Relaxed structures from a DFT study of gaseous RuEt; name: ethylruthenium

They can include metastable forms and fragments. An ion may have rearranged or come apart. Learned potentials proposed many of the starting structures.

The neutral form of RuEt (2 C, 5 H and 1 Ru atoms, quartet), relaxed in ωB97X-D3(BJ):
8
pbc="F F F"
Ru -0.717 -0.956 2.003
C 0.121 -0.229 -0.777
C -0.048 0.368 0.62
H -0.824 -0.623 -1.161
H 0.843 -1.052 -0.775
H 0.48 0.515 -1.499
H -0.762 1.205 0.6
H 0.907 0.771 0.989

The cation of RuEt (2 C, 5 H and 1 Ru atoms, charge +1, triplet), relaxed in ωB97X-D3(BJ):
8
pbc="F F F"
Ru 0.096 -1.214 1.352
C 0.029 -0.152 -0.67
C -0.074 0.621 0.57
H -0.866 -0.199 -1.287
H 0.141 -1.34 -0.393
H 0.938 -0.018 -1.251
H -1.041 1.059 0.821
H 0.776 1.242 0.857

The anion of RuEt (2 C, 5 H and 1 Ru atoms, charge -1, triplet), relaxed in ωB97X-D3(BJ):
8
pbc="F F F"
Ru -0.698 -0.988 2.031
C 0.113 -0.208 -0.789
C -0.045 0.34 0.635
H -0.836 -0.597 -1.171
H 0.828 -1.036 -0.817
H 0.467 0.556 -1.503
H -0.751 1.189 0.629
H 0.921 0.744 0.986
